Relaxed structures: Sc2Cl2I3Br

In Sc2Cl2I3Br, every Sc atom was replaced by Y or Bi. Each began in the structure of Sc2Cl2I3Br, and the atoms and the lattice relaxed within its symmetry.

Sc2Cl2I3Br (P1), relaxed in r2SCAN+D3(BJ) (our DFT code):
8
Lattice="3.5859 -5.8414 -0.096 3.4375 5.7518 0.1405 -2.1833 0.1632 6.736" pbc="T T T"
Cl 0.933 -0.04 1.357
I 4.752 -2.095 1.709
I 4.679 1.86 1.712
I 0.17 -1.813 5.002
Cl 3.954 0.085 5.337
Br 0.02 2.251 5.284
Sc 1.403 -3.832 6.647
Sc 1.266 4.041 6.809

Sc2Cl2I3Br (P1), relaxed in HSE06+D3(BJ) (our DFT code):
8
Lattice="3.5075 -5.7752 -0.0831 3.376 5.6952 0.1156 -2.1501 0.1407 6.5463" pbc="T T T"
Cl 0.943 -0.037 1.357
I 4.627 -2.038 1.689
I 4.566 1.825 1.686
I 0.187 -1.775 4.838
Cl 3.823 0.068 5.142
Br 0.043 2.17 5.089
Sc 1.361 -3.814 6.462
Sc 1.235 3.984 6.6

Y2Cl2I3Br (P1), relaxed in r2SCAN+D3(BJ) (our DFT code):
8
Lattice="3.7951 -6.1823 -0.0595 3.6268 6.0805 0.1112 -2.3023 0.1359 6.843" pbc="T T T"
Cl 0.962 -0.029 1.429
I 5.022 -2.19 1.799
I 4.93 1.937 1.775
I 0.206 -1.928 5.062
Br 0.02 2.321 5.306
Cl 4.206 0.028 5.377
Y 1.481 -4.077 6.777
Y 1.349 4.209 6.898

Y2Cl2I3Br (P1), relaxed in LDA (VASP):
8
Lattice="3.7277 -6.0295 -0.0615 3.5452 5.9198 0.105 -2.2622 0.137 6.5897" pbc="T T T"
Cl 0.941 -0.028 1.425
I 4.927 -2.122 1.774
I 4.822 1.856 1.753
I 0.212 -1.844 4.835
Cl 4.116 0.017 5.119
Br 0.005 2.244 5.058
Y 1.445 -3.967 6.522
Y 1.313 4.09 6.636

Y2Cl2I3Br (P1), relaxed in HSE06+D3(BJ) (our DFT code):
8
Lattice="3.6996 -6.1242 -0.0308 3.5402 6.0265 0.0662 -2.2596 0.0961 6.6116" pbc="T T T"
Cl 0.977 -0.019 1.429
I 4.769 1.886 1.725
I 4.857 -2.128 1.776
I 0.246 -1.887 4.88
Cl 4.025 -0.019 5.14
Br 0.052 2.205 5.063
Y 1.429 -4.089 6.555
Y 1.306 4.141 6.632

Bi2Cl2I3Br (P1), relaxed in rVV10 (our DFT code):
8
Lattice="3.8122 -6.2902 -0.0299 3.6311 6.1806 0.0358 -2.3525 0.083 6.6729" pbc="T T T"
Cl 1.053 -0.023 1.555
I 4.979 -2.155 1.85
I 4.873 1.891 1.784
I 0.277 -1.875 4.874
Cl 4.034 -0.06 5.039
Br 0.057 2.157 5.003
Bi 1.42 -4.162 6.614
Bi 1.317 4.203 6.669

Bi2Cl2I3Br (P1), relaxed in LDA (VASP):
8
Lattice="3.7845 -6.1335 -0.0352 3.5647 6.0021 0.0566 -2.3087 0.1047 6.531" pbc="T T T"
Cl 0.992 -0.02 1.519
I 4.967 -2.139 1.823
I 4.834 1.842 1.777
I 0.265 -1.819 4.766
Cl 4.057 -0.066 4.94
Br 0.012 2.144 4.899
Bi 1.422 -4.03 6.473
Bi 1.304 4.086 6.543

Bi2Cl2I3Br (P1), relaxed in HSE06+D3(BJ) (our DFT code):
8
Lattice="3.6869 -6.1804 -0.0318 3.5596 6.1023 0.0323 -2.2949 0.0727 6.5984" pbc="T T T"
Cl 1.032 -0.027 1.513
I 4.759 1.898 1.744
I 4.819 -2.106 1.794
I 0.255 -1.862 4.834
Cl 3.904 -0.035 5.01
Br 0.084 2.129 4.972
Bi 1.369 -4.101 6.537
Bi 1.288 4.154 6.59

Y2Cl2I3Br (P1), held on the lattice of Sc2Cl2I3Br, relaxed in r2SCAN+D3(BJ) (our DFT code):
8
Lattice="3.5861 -5.8414 -0.0941 3.4372 5.7515 0.1394 -2.1825 0.1616 6.7352" pbc="T T T"
Cl 1.05 -0.034 1.432
I 4.704 -2.01 1.824
I 4.631 1.777 1.867
I 0.249 -1.672 4.88
Br 0.083 2.118 5.158
Cl 3.8 0.073 5.261
Y 1.38 -3.797 6.638
Y 1.283 3.992 6.798

Y2Cl2I3Br (P1), held on the lattice of Sc2Cl2I3Br, relaxed in rVV10 (our DFT code):
8
Lattice="3.5932 -5.8584 -0.0972 3.4414 5.7668 0.1319 -2.1956 0.1618 6.6398" pbc="T T T"
Cl 1.07 -0.033 1.449
I 4.696 -1.995 1.823
I 4.622 1.76 1.869
I 0.267 -1.641 4.784
Br 0.09 2.093 5.045
Cl 3.768 0.068 5.14
Y 1.371 -3.812 6.536
Y 1.277 4.002 6.692

Y2Cl2I3Br (P1), held on the lattice of Sc2Cl2I3Br, relaxed in LDA (VASP):
8
Lattice="3.5065 -5.7008 -0.1087 3.3545 5.6095 0.14 -2.1439 0.1721 6.5075" pbc="T T T"
Cl 1.052 -0.037 1.415
I 4.593 -1.943 1.788
I 4.516 1.714 1.853
I 0.252 -1.581 4.67
Br 0.07 2.053 4.939
Cl 3.667 0.08 5.035
Y 1.332 -3.691 6.4
Y 1.242 3.9 6.562

Y2Cl2I3Br (P1), held on the lattice of Sc2Cl2I3Br, relaxed in HSE06+D3(BJ) (our DFT code):
8
Lattice="3.5061 -5.7738 -0.0899 3.3768 5.6951 0.1205 -2.1516 0.1469 6.5486" pbc="T T T"
Cl 1.058 -0.031 1.433
I 4.575 -1.953 1.793
I 4.52 1.746 1.837
I 0.261 -1.63 4.72
Br 0.107 2.048 4.974
Cl 3.665 0.067 5.068
Y 1.336 -3.774 6.446
Y 1.25 3.947 6.595
